Relaxed structures from a DFT study of interstitial H in amorphous In-Ga-Zn oxide (In:Ga:Zn = 2:1:1)

They can include metastable forms and reference structures, such as a clean host or a free molecule. Learned potentials proposed many of the starting structures, and made any amorphous part.

A periodic cell (Ga18HIn36O99Zn18, charge -1), relaxed in r2SCAN:
172
Lattice="12.9428 0 0 0 12.9428 0 0 0 12.9428" pbc="T T T"
O 4.484 3.151 -0.001
O 9.183 3.987 0.158
O 6.984 8.866 0.156
O 1.846 2.635 0.259
In 12.391 9.321 0.51
O 2.404 12.54 0.529
O 10.104 0.954 0.591
O 9.979 8.712 0.702
Zn 5.464 10.071 0.689
In 3.626 1.325 0.851
O 12.251 2.951 0.893
In 1.391 6.32 0.926
Zn 7.009 7.113 0.869
Zn 8.463 9.928 0.923
In 4.946 4.908 1.122
O 3.656 9.499 1.236
O 11.272 11.285 1.19
O 6.103 11.728 1.374
Zn 2.664 11.17 1.841
Ga 8.745 4.548 1.904
Zn 9.405 12.34 1.883
In 7.074 2.042 2.01
Ga 0.907 2.859 1.974
O 12.439 7.738 1.975
O 0.846 10.311 1.982
O 10.744 5.195 2.059
O 5.489 6.842 2.074
In 10.818 2.072 2.154
O 6.759 4.187 2.219
O 8.306 6.379 2.2
In 10.301 7.268 2.205
O 0.967 4.717 2.291
O 5.064 1.731 2.402
Ga 12.405 11.552 2.606
O 2.358 1.997 2.82
O 9.005 2.909 2.784
O 3.721 4.721 2.779
O 2.258 7.072 2.814
O 8.436 10.615 2.799
O 7.808 0.285 2.888
In 4.147 8.175 2.997
Ga 6.742 11.55 3.08
O 0.337 0.09 3.169
Zn 12.108 4.656 3.34
In 0.961 8.715 3.293
O 10.564 0.34 3.375
O 3.171 12.123 3.441
O 12.4 2.725 3.481
O 5.466 9.836 3.452
Ga 2.105 5.324 3.639
In 6.474 5.808 3.688
In 4.201 3.021 3.826
O 11.601 10.416 3.8
Ga 2.02 0.51 3.921
O 10.112 7.747 4.254
In 9.65 10.029 4.477
In 8.86 0.922 4.604
O 2.866 9.141 4.618
O 0.145 5.651 4.665
O 5.092 7.151 4.709
H 1.049 10.9 4.705
In 12.125 0.998 4.826
O 6.081 12.067 4.775
Zn 6.203 8.738 4.937
In 4.115 10.947 4.905
O 2.644 4.381 5.115
O 5.471 4.4 5.06
Zn 11.737 7.183 5.059
O 0.257 8.444 5.149
O 7.272 2.229 5.239
O 7.927 5.537 5.239
O 4.051 1.724 5.428
O 7.977 9.152 5.446
Zn 5.816 0.936 5.5
O 1.257 1.226 5.527
Ga 12.65 10.453 5.468
O 8.903 11.915 5.567
Zn 8.744 7.293 5.673
O 10.383 1.784 5.753
Ga 7.08 3.952 5.92
O 12.256 12.251 6.13
In 4.136 5.776 6.19
Ga 2.033 8.6 6.29
O 10.993 9.827 6.285
O 5.447 9.925 6.369
O 2.995 11.954 6.4
In 2.457 2.748 6.508
Ga 0.568 5.706 6.502
O 2.152 6.726 6.507
In 7.221 11.051 6.604
Zn 10.39 11.582 6.914
Zn 1.123 12.506 6.902
O 11.942 6.669 6.969
O 0.781 9.752 7.172
O 5.925 12.915 7.36
Ga 9.964 1.722 7.529
O 5.333 6.935 7.515
Zn 12.117 8.611 7.465
O 0.879 4.199 7.552
O 3.682 4.211 7.633
O 8.826 7.549 7.619
O 6.855 4.335 7.74
Ga 4.028 12.8 7.658
Ga 5.05 8.777 7.813
O 3.24 8.972 7.756
O 8.17 1.818 8.021
O 2.878 1.328 8.054
O 8.732 10.771 8.14
O 10.39 0.066 8.182
O 10.432 3.317 8.257
In 7.204 6.431 8.353
Zn 5.19 3.607 8.667
Zn 10.588 6.469 8.707
Ga 9.054 9.059 8.75
Ga 6.836 0.842 8.807
Zn 2.284 4.855 8.83
O 6.516 9.145 8.831
O 0.006 1.733 8.892
Zn 8.54 3.642 8.877
In 2.125 10.326 8.927
O 0.807 12.041 8.851
O 10.889 8.571 8.971
O 3.955 11.548 8.975
In 12.225 3.728 9.196
O 8.95 5.53 9.368
Ga 1.749 1.409 9.502
O 5.478 1.865 9.459
In 11.943 0.059 9.585
O 12.19 5.762 9.596
Zn 9.116 12.175 9.656
O 0.953 8.713 9.784
O 7.346 12.727 10.219
O 6.638 6.732 10.33
In 12.194 9.749 10.275
O 10.838 11.269 10.339
O 1.52 3.155 10.374
O 2.44 5.899 10.364
O 4.682 4.227 10.504
O 8.71 8.849 10.629
O 7.788 3.321 10.739
O 10.087 0.701 10.773
In 0.543 6.871 10.814
O 2.397 0.483 10.912
In 6.524 8.984 10.906
In 4.189 12.154 10.907
In 4.695 6.233 11.092
O 11.343 3.329 11.216
O 4.501 8.254 11.233
O 2.569 10.78 11.17
In 8.031 5.351 11.35
In 5.875 2.514 11.461
O 12.743 0.353 11.675
O 11.715 8.251 11.671
O 5.67 10.812 11.709
In 2.828 4.02 11.77
Ga 9.888 8.09 11.84
In 9.269 2.189 11.933
Ga 1.356 12.153 11.946
In 0.116 2.37 11.981
O 0.039 10.769 12.035
O 5 0.611 12.177
O 9.689 6.323 12.178
In 2.926 9.059 12.214
In 10.833 12.267 12.313
O 0.178 5.446 12.414
In 6.927 12.471 12.422
O 6.335 5.654 12.637
O 1.256 8.033 12.687
In 11.165 4.824 12.769
O 7.356 1.633 12.884
O 3.297 5.75 12.929
O 8.784 11.594 12.913

A periodic cell (Ga18HIn36O99Zn18, charge -1), relaxed in HSE06:
172
Lattice="12.9428 0 0 0 12.9428 0 0 0 12.9428" pbc="T T T"
O 1.858 2.634 0.248
O 9.212 3.976 0.156
O 6.98 8.868 0.164
In 12.411 9.322 0.507
O 2.427 12.538 0.517
O 10.099 0.961 0.605
O 9.938 8.683 0.714
Zn 5.469 10.077 0.699
In 3.635 1.327 0.832
O 12.266 2.928 0.893
In 1.411 6.304 0.91
Zn 7.003 7.111 0.877
Zn 8.461 9.939 0.932
In 4.956 4.896 1.112
O 3.659 9.5 1.24
O 11.297 11.272 1.168
O 6.114 11.733 1.379
Zn 2.663 11.175 1.847
Ga 8.756 4.555 1.888
Zn 9.389 12.365 1.895
In 7.074 2.053 2.002
Ga 0.912 2.856 1.964
O 10.756 5.209 2.043
O 12.427 7.771 1.978
O 0.852 10.301 1.995
O 5.481 6.83 2.078
In 10.816 2.085 2.153
O 6.759 4.187 2.205
O 8.314 6.37 2.195
In 10.305 7.268 2.213
O 0.979 4.714 2.284
O 5.062 1.749 2.377
Ga 12.407 11.535 2.602
O 2.351 1.99 2.812
O 9.006 2.924 2.768
O 3.729 4.702 2.763
O 2.263 7.066 2.801
O 8.435 10.644 2.81
O 7.793 0.317 2.908
In 4.15 8.172 2.999
Ga 6.747 11.576 3.086
O 0.32 0.081 3.166
Zn 12.117 4.649 3.331
In 0.966 8.7 3.287
O 10.545 0.369 3.377
O 12.393 2.72 3.475
O 5.442 9.835 3.456
O 3.155 12.123 3.454
Ga 2.123 5.316 3.62
In 6.464 5.795 3.678
In 4.2 3.012 3.811
O 11.574 10.438 3.802
Ga 1.999 0.508 3.911
O 10.112 7.749 4.251
In 9.642 10.035 4.48
In 8.862 0.93 4.617
O 2.868 9.137 4.617
O 0.13 5.653 4.665
O 5.093 7.144 4.698
H 1.044 10.898 4.689
In 12.122 0.996 4.817
O 6.074 12.065 4.777
Zn 6.184 8.748 4.939
In 4.111 10.948 4.902
O 5.468 4.401 5.046
O 2.645 4.394 5.107
Zn 11.74 7.187 5.064
O 0.254 8.454 5.132
O 7.911 5.545 5.223
O 7.284 2.231 5.262
O 4.063 1.752 5.424
O 7.97 9.161 5.425
Zn 5.819 0.939 5.516
O 1.256 1.236 5.514
Ga 12.638 10.449 5.455
O 8.892 11.921 5.574
Zn 8.736 7.302 5.669
O 10.389 1.757 5.77
Ga 7.075 3.963 5.909
O 12.258 12.253 6.112
In 4.137 5.779 6.181
Ga 2.032 8.604 6.285
O 10.988 9.833 6.281
O 5.453 9.932 6.38
O 3.005 11.961 6.391
In 2.467 2.751 6.494
Ga 0.572 5.706 6.493
O 2.154 6.731 6.495
In 7.226 11.044 6.598
Zn 10.393 11.594 6.908
Zn 1.121 12.492 6.894
O 11.953 6.677 6.973
O 0.782 9.746 7.16
O 5.915 12.918 7.372
Ga 9.976 1.71 7.546
O 0.882 4.204 7.547
O 5.335 6.942 7.494
Zn 12.112 8.619 7.469
O 3.684 4.218 7.619
O 8.784 7.567 7.619
O 6.86 4.341 7.727
Ga 4.019 12.795 7.663
Ga 5.04 8.779 7.815
O 3.234 8.979 7.76
O 2.871 1.332 8.046
O 8.187 1.804 8.043
O 8.712 10.765 8.145
O 10.414 0.058 8.203
O 10.445 3.305 8.266
In 7.193 6.43 8.348
Zn 5.192 3.62 8.663
Zn 10.598 6.47 8.726
Ga 6.836 0.841 8.812
Zn 2.289 4.857 8.823
Ga 9.04 9.057 8.759
O 0.786 12.014 8.844
O 0.009 1.732 8.94
Zn 8.546 3.639 8.875
O 6.477 9.144 8.864
In 2.107 10.317 8.932
O 10.875 8.576 8.976
O 3.925 11.558 8.983
In 12.226 3.724 9.203
O 8.942 5.533 9.35
Ga 1.763 1.418 9.506
O 5.497 1.883 9.461
In 11.957 0.051 9.609
O 12.205 5.753 9.6
Zn 9.127 12.181 9.663
O 0.917 8.71 9.775
O 7.357 12.738 10.225
O 6.627 6.714 10.317
In 12.176 9.742 10.297
O 1.546 3.145 10.386
O 2.437 5.898 10.365
O 10.849 11.279 10.374
O 4.682 4.236 10.503
O 8.697 8.837 10.638
O 10.096 0.713 10.797
O 7.794 3.33 10.754
In 0.554 6.866 10.81
O 2.389 0.454 10.896
In 6.514 8.98 10.921
In 4.183 12.135 10.912
In 4.701 6.226 11.103
O 11.385 3.334 11.22
O 2.585 10.756 11.172
In 8.023 5.359 11.327
O 4.512 8.232 11.286
In 5.883 2.509 11.453
O 12.747 0.341 11.695
O 11.698 8.266 11.693
O 5.674 10.816 11.711
In 2.848 4.007 11.76
In 9.257 2.185 11.948
Ga 9.874 8.082 11.857
Ga 1.364 12.14 11.946
In 0.128 2.354 11.982
O 0.077 10.743 12.03
O 9.688 6.306 12.139
O 4.999 0.606 12.157
In 2.935 9.056 12.231
In 10.82 12.285 12.33
O 0.159 5.48 12.424
In 6.921 12.47 12.419
O 6.34 5.656 12.632
O 1.276 8.018 12.684
In 11.167 4.825 12.753
O 7.348 1.629 12.884
O 4.498 3.145 12.923
O 3.301 5.72 12.926
O 8.776 11.612 12.93

A periodic cell (Ga18HIn36O99Zn18, charge +1), relaxed in r2SCAN:
172
Lattice="12.9428 0 0 0 12.9428 0 0 0 12.9428" pbc="T T T"
O 4.474 3.163 0.023
O 7.005 8.899 0.137
O 8.681 11.628 0.064
O 1.816 2.655 0.182
O 9.151 4.022 0.153
In 12.37 9.313 0.496
O 2.423 12.517 0.45
O 9.975 0.998 0.638
O 10.039 8.686 0.647
Zn 5.504 10.089 0.641
In 3.57 1.34 0.74
Zn 7.027 7.144 0.842
O 12.218 2.942 0.884
In 1.348 6.329 0.915
Zn 8.521 9.89 0.943
In 4.958 4.958 1.074
O 11.269 11.231 1.226
O 3.71 9.491 1.26
O 5.878 11.825 1.354
Zn 2.639 11.153 1.773
In 7.262 2.252 1.884
Ga 0.887 2.867 1.921
Ga 8.87 4.666 1.899
O 12.462 7.714 1.935
O 10.78 5.268 2.019
O 0.866 10.289 2.021
Zn 9.243 12.258 2.013
O 5.51 6.855 2.058
In 10.8 2.04 2.178
O 6.721 4.242 2.202
O 8.318 6.439 2.205
In 10.321 7.338 2.24
O 0.979 4.706 2.278
O 5.202 1.542 2.404
Ga 12.399 11.498 2.621
O 2.417 2 2.685
O 9.064 3.052 2.803
O 3.769 4.643 2.752
O 2.255 7.042 2.808
O 8.613 10.511 2.775
O 7.728 0.459 2.87
Ga 5.941 12.755 2.886
In 4.108 8.123 2.953
O 0.309 0.069 3.142
H 6.312 10.052 3.135
Zn 12.103 4.646 3.334
In 0.903 8.651 3.268
O 10.469 0.312 3.412
O 3.14 12.132 3.381
O 12.402 2.704 3.46
O 5.5 9.69 3.531
Ga 2.18 5.28 3.566
In 6.486 5.828 3.675
Ga 1.995 0.557 3.786
In 4.316 2.982 3.797
O 11.737 10.433 3.946
O 10.146 7.776 4.291
In 9.591 10.044 4.507
O 0.05 5.714 4.639
O 2.841 9.227 4.551
O 5.745 12.331 4.631
In 8.784 0.837 4.692
O 4.993 7.119 4.672
In 12.102 0.942 4.802
In 4.104 10.991 4.886
O 5.481 4.41 5.041
O 2.59 4.459 5.125
Zn 6.15 8.575 5.131
O 7.911 5.58 5.25
Zn 11.725 7.244 5.206
O 0.266 8.537 5.157
O 7.274 2.245 5.284
O 1.275 1.322 5.38
O 4.06 1.811 5.455
O 7.908 9.101 5.539
Zn 5.819 1.02 5.711
Zn 8.787 7.308 5.692
Ga 12.455 10.304 5.732
O 8.693 11.892 5.699
O 10.384 1.653 5.785
Ga 7.092 3.98 5.911
O 12.528 12.17 6.072
In 4.131 5.785 6.19
Ga 2.068 8.628 6.226
O 10.758 9.854 6.333
O 5.367 9.958 6.33
Ga 0.646 5.638 6.403
O 3.014 11.929 6.403
In 2.45 2.793 6.473
O 2.167 6.76 6.461
Zn 1.289 12.695 6.707
In 7.194 10.836 6.892
O 12.097 6.658 7.032
Zn 10.204 11.543 7.022
O 0.819 9.797 7.116
O 5.404 7.012 7.428
O 5.917 12.86 7.406
O 0.9 4.154 7.514
Ga 9.977 1.665 7.565
O 3.674 4.226 7.633
O 8.917 7.536 7.645
O 6.853 4.345 7.727
Ga 4.033 12.765 7.684
Ga 4.986 8.81 7.824
O 3.194 8.955 7.752
O 2.679 1.184 7.943
Zn 12.686 8.276 7.937
O 8.174 1.791 8.031
O 10.431 0.018 8.216
O 10.437 3.286 8.23
In 7.256 6.42 8.295
O 8.773 10.73 8.297
Zn 5.201 3.641 8.652
Zn 10.606 6.436 8.705
Ga 6.83 0.85 8.829
Zn 2.257 4.846 8.842
Ga 9.278 9.025 8.76
O 6.418 9.398 8.761
Zn 8.547 3.619 8.86
O 12.929 1.648 8.952
O 11.044 8.564 8.988
In 2.105 10.298 8.96
O 3.89 11.528 8.985
In 12.22 3.694 9.168
O 8.959 5.5 9.335
O 0.411 11.525 9.305
O 5.425 1.87 9.398
Ga 1.754 1.498 9.513
O 12.195 5.719 9.597
O 0.871 8.573 9.592
In 11.869 0.029 9.724
Zn 9.079 12.12 9.803
O 6.639 6.794 10.239
O 7.306 12.74 10.244
O 1.538 3.201 10.32
In 12.252 9.889 10.287
O 2.447 5.911 10.366
O 4.674 4.24 10.503
O 8.739 8.784 10.581
O 10.685 11.219 10.574
O 7.756 3.348 10.71
O 2.332 0.415 10.826
O 10.046 0.723 10.801
In 0.515 6.863 10.83
In 6.57 9.022 10.84
In 4.153 12.108 10.926
In 4.715 6.262 11.042
O 11.32 3.326 11.194
O 4.543 8.282 11.187
O 2.581 10.698 11.167
In 8.032 5.386 11.303
In 5.834 2.547 11.414
O 11.781 8.256 11.624
O 5.689 10.825 11.701
O 12.687 0.334 11.783
In 2.794 4.092 11.771
Ga 9.96 8.08 11.784
In 9.25 2.239 11.911
Ga 1.311 12.112 11.894
In 0.068 2.355 11.968
O 4.951 0.65 12.105
O 9.723 6.313 12.104
O 0.1 10.715 12.095
In 2.983 9.012 12.249
O 0.2 5.399 12.396
In 10.726 12.297 12.437
In 6.881 12.518 12.419
O 6.341 5.713 12.58
In 11.163 4.834 12.734
O 1.281 8.02 12.655
O 7.311 1.679 12.825
O 3.297 5.799 12.94

A periodic cell (Ga18HIn36O99Zn18, charge +1), relaxed in HSE06:
172
Lattice="12.9428 0 0 0 12.9428 0 0 0 12.9428" pbc="T T T"
O 4.454 3.151 0.009
O 3.276 5.769 0.005
O 1.8 2.668 0.089
O 9.242 3.997 0.118
O 8.674 11.626 0.065
O 7.002 8.86 0.163
O 2.456 12.486 0.398
In 12.39 9.311 0.498
O 9.953 0.979 0.648
Zn 5.495 10.064 0.632
In 3.551 1.332 0.715
O 9.983 8.643 0.683
Zn 7.003 7.093 0.849
O 12.22 2.886 0.854
In 1.343 6.322 0.919
Zn 8.501 9.896 0.964
In 4.877 4.932 1.113
O 11.303 11.196 1.192
O 3.705 9.472 1.267
O 5.967 11.767 1.362
Ga 0.889 2.874 1.84
Ga 9.097 4.68 1.844
Zn 2.626 11.154 1.766
In 7.26 2.271 1.857
O 12.464 7.748 1.943
O 10.87 5.32 1.977
O 0.868 10.278 2.047
Zn 9.199 12.288 2.022
O 5.496 6.805 2.081
In 10.802 2.021 2.162
O 8.293 6.302 2.206
O 5.179 1.458 2.323
O 0.959 4.697 2.261
In 10.345 7.354 2.267
O 2.364 1.959 2.55
O 6.32 4.022 2.472
Ga 12.396 11.481 2.614
O 9.042 3.09 2.733
O 3.676 4.595 2.8
O 2.251 7.035 2.804
O 8.632 10.534 2.788
O 7.715 0.513 2.89
Ga 5.952 12.746 2.861
In 4.108 8.104 2.964
O 0.275 0.065 3.133
H 6.267 10.073 3.109
Zn 12.124 4.63 3.35
In 0.922 8.638 3.274
O 10.431 0.343 3.419
O 3.103 12.127 3.379
O 12.344 2.703 3.455
O 5.48 9.69 3.525
Ga 2.139 5.262 3.575
Ga 1.981 0.588 3.715
In 4.61 3.032 3.705
In 6.498 5.809 3.692
O 11.703 10.478 3.96
O 10.149 7.776 4.296
In 9.6 10.058 4.51
O 0.023 5.766 4.616
O 2.858 9.232 4.56
O 5.733 12.336 4.604
In 8.767 0.853 4.715
O 5.015 7.133 4.672
In 12.094 0.947 4.784
In 4.103 11.003 4.866
O 5.454 4.479 5.135
O 0.265 8.595 5.146
Zn 6.147 8.609 5.125
O 2.411 4.613 5.238
Zn 11.744 7.267 5.238
O 1.299 1.367 5.315
O 4.092 1.901 5.328
O 7.253 2.276 5.292
O 7.915 5.582 5.251
O 7.918 9.116 5.524
Zn 5.791 1.017 5.698
Zn 8.781 7.319 5.707
Ga 12.455 10.339 5.735
O 8.672 11.914 5.714
O 10.381 1.625 5.8
Ga 7.078 4.01 5.946
O 12.573 12.202 6.05
In 4.112 5.846 6.219
Ga 2.071 8.678 6.239
Ga 0.728 5.622 6.349
O 10.76 9.889 6.331
O 5.389 9.984 6.343
In 2.51 2.823 6.394
O 3.055 11.952 6.381
O 2.176 6.835 6.511
Zn 1.345 12.754 6.617
In 7.216 10.829 6.877
O 12.151 6.643 7.037
Zn 10.178 11.553 7.038
O 0.809 9.813 7.13
O 5.404 7.039 7.45
O 5.907 12.898 7.41
O 0.891 4.154 7.517
Ga 9.986 1.664 7.58
O 3.685 4.236 7.615
O 8.87 7.556 7.659
Ga 4.039 12.763 7.693
O 6.87 4.37 7.758
Ga 4.989 8.837 7.835
O 3.204 9.018 7.76
O 2.695 1.207 7.89
Zn 12.697 8.265 7.942
O 8.188 1.796 8.046
O 10.44 0.019 8.238
O 10.453 3.286 8.226
In 7.239 6.439 8.333
O 8.757 10.72 8.305
Zn 5.201 3.663 8.658
Zn 10.622 6.442 8.737
Ga 6.833 0.867 8.836
Zn 2.261 4.797 8.849
Ga 9.264 9.019 8.787
O 6.403 9.381 8.81
Zn 8.566 3.633 8.867
O 12.932 1.634 9.001
O 11.031 8.554 8.992
In 2.088 10.304 8.977
O 3.866 11.555 9
In 12.252 3.698 9.114
O 8.953 5.518 9.346
O 5.445 1.896 9.413
O 0.397 11.491 9.364
Ga 1.779 1.499 9.473
O 0.859 8.566 9.604
In 11.878 0.007 9.737
O 12.183 5.703 9.651
Zn 9.087 12.121 9.813
O 1.606 3.207 10.247
O 7.32 12.762 10.249
O 6.629 6.769 10.287
In 12.238 9.864 10.309
O 2.463 5.904 10.365
O 4.687 4.25 10.514
O 8.727 8.777 10.605
O 10.688 11.212 10.594
O 7.77 3.346 10.73
O 2.321 0.397 10.787
O 10.064 0.716 10.826
In 0.551 6.854 10.819
In 6.561 9.007 10.87
In 4.148 12.098 10.94
O 11.375 3.308 11.141
In 4.713 6.244 11.09
O 2.609 10.669 11.151
In 8.017 5.375 11.3
O 4.564 8.247 11.292
In 5.829 2.551 11.42
In 2.795 4.084 11.741
O 11.756 8.259 11.657
O 5.693 10.819 11.701
O 12.682 0.294 11.794
Ga 9.94 8.074 11.816
In 9.238 2.212 11.91
In 0.063 2.306 11.926
Ga 1.314 12.088 11.859
O 4.96 0.637 12.097
O 9.706 6.298 12.091
O 0.155 10.662 12.09
In 2.971 9.01 12.263
O 0.214 5.417 12.39
In 10.709 12.286 12.448
In 6.877 12.507 12.413
In 11.196 4.849 12.591
O 6.349 5.616 12.64
O 1.29 7.996 12.651
O 7.307 1.686 12.822

A periodic cell (Ga18HIn36O99Zn18, charge +1), relaxed in r2SCAN:
172
Lattice="12.9428 0 0 0 12.9428 0 0 0 12.9428" pbc="T T T"
O 4.487 3.171 0.032
O 8.676 11.641 0.054
O 1.817 2.675 0.169
O 9.164 4.007 0.156
O 6.934 8.945 0.252
In 12.523 9.192 0.445
O 2.385 12.527 0.447
O 10.046 8.694 0.614
O 10.007 0.941 0.668
In 3.555 1.347 0.736
O 12.212 2.933 0.876
In 1.405 6.323 0.91
Zn 6.993 7.15 0.859
Zn 8.5 9.887 0.877
In 4.943 4.974 1.092
O 3.674 9.465 1.275
Zn 5.617 10.007 1.299
O 11.314 11.136 1.316
O 5.858 11.899 1.352
Zn 2.705 11.148 1.735
In 7.196 2.276 1.893
Ga 0.881 2.881 1.912
Ga 8.852 4.672 1.897
H 10.495 10.8 1.857
Zn 9.072 12.49 1.931
O 10.767 5.273 2.019
O 12.464 7.71 1.953
O 0.927 10.256 1.992
O 5.478 6.856 2.083
In 10.8 2.067 2.19
O 6.717 4.271 2.211
O 8.316 6.453 2.196
In 10.313 7.351 2.217
O 0.954 4.715 2.264
O 5.165 1.573 2.425
O 9.174 10.591 2.591
O 2.411 2.024 2.666
O 3.713 4.683 2.748
Ga 12.571 11.466 2.661
O 9.039 3.045 2.785
O 2.204 7.043 2.836
O 7.668 0.495 2.919
Ga 5.869 12.776 2.919
In 4.045 8.092 3.033
O 0.329 0.107 3.112
Zn 12.094 4.666 3.322
In 0.864 8.664 3.333
O 5.341 9.73 3.349
O 3.161 12.161 3.34
O 10.457 0.361 3.433
O 12.402 2.725 3.463
Ga 2.098 5.29 3.61
In 6.476 5.861 3.698
Ga 2.025 0.583 3.775
In 4.272 3.037 3.81
O 11.892 10.397 3.959
O 10.159 7.783 4.274
In 9.662 10.077 4.514
O 0.107 5.683 4.641
O 2.738 9.221 4.591
In 8.79 0.866 4.718
O 5.055 7.167 4.733
O 5.736 12.33 4.657
In 12.103 0.958 4.801
Zn 6.216 8.795 4.812
In 4.107 10.935 4.81
O 5.485 4.422 5.045
O 2.624 4.435 5.121
O 7.928 5.578 5.242
Zn 11.703 7.213 5.211
O 0.24 8.479 5.231
O 7.271 2.248 5.309
O 1.28 1.341 5.353
O 4.049 1.81 5.435
O 7.958 9.143 5.423
Zn 5.802 1.025 5.714
Zn 8.755 7.33 5.668
O 8.706 11.891 5.678
O 10.398 1.668 5.812
Ga 12.5 10.313 5.78
Ga 7.098 3.99 5.912
O 12.564 12.187 6.071
In 4.142 5.787 6.199
Ga 2.055 8.605 6.268
O 5.4 9.918 6.269
O 10.785 9.885 6.332
O 3.039 11.908 6.341
Ga 0.632 5.631 6.435
In 2.455 2.786 6.478
O 2.161 6.732 6.502
Zn 1.337 12.718 6.669
In 7.186 10.832 6.872
O 12.055 6.62 7.034
Zn 10.189 11.548 7.036
O 0.809 9.79 7.158
O 5.917 12.842 7.411
O 0.894 4.133 7.517
O 5.338 6.94 7.54
Ga 9.976 1.671 7.586
O 3.677 4.198 7.632
O 8.848 7.57 7.62
O 6.864 4.343 7.732
O 3.21 8.964 7.743
Ga 4.034 12.706 7.655
Ga 5.008 8.774 7.761
O 2.656 1.133 7.915
Zn 12.638 8.257 7.935
O 8.173 1.785 8.045
O 10.422 0.018 8.231
O 10.431 3.289 8.253
In 7.239 6.423 8.311
O 8.76 10.733 8.285
Zn 5.212 3.638 8.647
Zn 10.603 6.422 8.729
O 6.429 9.376 8.729
Ga 6.819 0.845 8.829
Zn 2.269 4.825 8.833
Ga 9.212 9.018 8.779
Zn 8.539 3.622 8.87
O 12.925 1.641 8.962
O 10.988 8.541 8.99
In 2.091 10.265 8.98
O 3.841 11.518 8.99
In 12.224 3.688 9.169
O 8.959 5.51 9.334
O 5.422 1.87 9.399
O 0.389 11.496 9.367
Ga 1.757 1.481 9.497
O 12.215 5.713 9.591
O 0.836 8.557 9.577
In 11.865 0.025 9.728
Zn 9.064 12.129 9.8
O 1.564 3.188 10.302
O 6.673 6.806 10.271
In 12.215 9.873 10.282
O 7.312 12.76 10.254
O 2.459 5.89 10.355
O 4.695 4.236 10.501
O 8.708 8.805 10.617
O 10.645 11.201 10.565
O 7.758 3.346 10.727
O 2.3 0.401 10.824
O 10.053 0.717 10.824
In 0.55 6.845 10.818
In 6.518 9.076 10.853
In 4.109 12.088 10.94
In 4.737 6.258 11.015
O 4.522 8.273 11.072
O 11.337 3.327 11.193
O 2.51 10.678 11.193
In 8.033 5.388 11.314
In 5.838 2.533 11.419
O 11.799 8.219 11.602
O 5.645 10.832 11.669
O 12.665 0.337 11.801
In 2.819 4.086 11.754
Ga 9.966 8.071 11.771
In 9.232 2.217 11.929
Ga 1.276 12.097 11.891
In 0.081 2.354 11.956
O 4.914 0.661 12.095
O 9.736 6.304 12.099
O 12.896 10.775 12.144
In 3.102 9.032 12.276
O 0.208 5.422 12.408
In 10.739 12.256 12.422
In 6.813 12.465 12.402
O 6.338 5.721 12.595
O 1.349 8.027 12.633
In 11.175 4.829 12.734
O 7.31 1.642 12.847
O 3.314 5.807 12.916
